Orthorhombic TaTiPd4Zn2 from first principles

This crystal was derived from VPd2Cu (I4/mmm; itself a constructed crystal) by replacing Cu by Zn, then replacing V by Ti, then replacing 50% of the Ti by Ta in an ordered pattern.

Method
Structure relaxed by r2SCAN in a DFT program. Relaxed separately: the hybrid HSE06 and PBEsol.

Computing times, on virtual CPUs of a shared AMD EPYC server
Method | k-points | One run
r2SCAN | 9×9×7 | 91 s on 2 CPUs
PBEsol | 9×9×7 | 98 s on 1 CPU
r2SCAN (second run) | 9×9×7 | 71 s on 2 CPUs
HSE06 | 7×7×6 | 68 s on 12 CPUs
One run is the wall time to compute the 8-atom cell from scratch, at fixed geometry with those k-points, plus any analysis of its bands, orbitals and charges, which differs between methods.

r2SCAN tends to overstate a metal's moments. HSE06 tends to make a metal's bands too wide and its moments too large, so a GGA is often nearer to measurement. The density of states is a broadened average over interpolated bands, and can be 20% or more from the value at the Fermi level itself. The spins were started parallel, and another order may lie lower.

Structure
data_TaTiPd4Zn2
_symmetry_space_group_name_H-M 'Cmmm'
_symmetry_Int_Tables_number 65
_cell_length_a 5.579
_cell_length_b 7.626
_cell_length_c 5.576
_cell_angle_alpha 90
_cell_angle_beta 90
_cell_angle_gamma 90
loop_
_atom_site_label
_atom_site_fract_x
_atom_site_fract_y
_atom_site_fract_z
Ta1 0 0 0
Ti1 0 0.5 0.5
Zn1 0 0.5 0
Zn2 0 0 0.5
Pd1 0.25 0.25 0.2501

Properties
Property | Method and value
Formation energy (eV/atom) | r2SCAN gives −0.490, HSE06 gives −0.597, PBEsol gives −0.494
Spin moment per atom (μB) | r2SCAN gives 0.14, HSE06 gives 0.17, PBEsol gives 0.06
Volume per atom (Å³) | r2SCAN gives 14.83, HSE06 gives 14.95, PBEsol gives 14.55
Bulk modulus (GPa) | HSE06 gives 174, PBEsol gives 191
Density of states within 0.4 eV of E_F (states/eV per atom) | r2SCAN gives 0.55, HSE06 gives 0.29, PBEsol gives 0.71

It has no band gap in r2SCAN, and the states at the Fermi level are mainly Ti d, Ta d and Pd d. It has none in HSE06 either.

Stability
At 0 K, r2SCAN finds no imaginary vibration at the zone centre. Its r2SCAN energy of mixing from TiPd2Zn and TaPd2Zn in the I4/mmm structure is −7 meV/atom.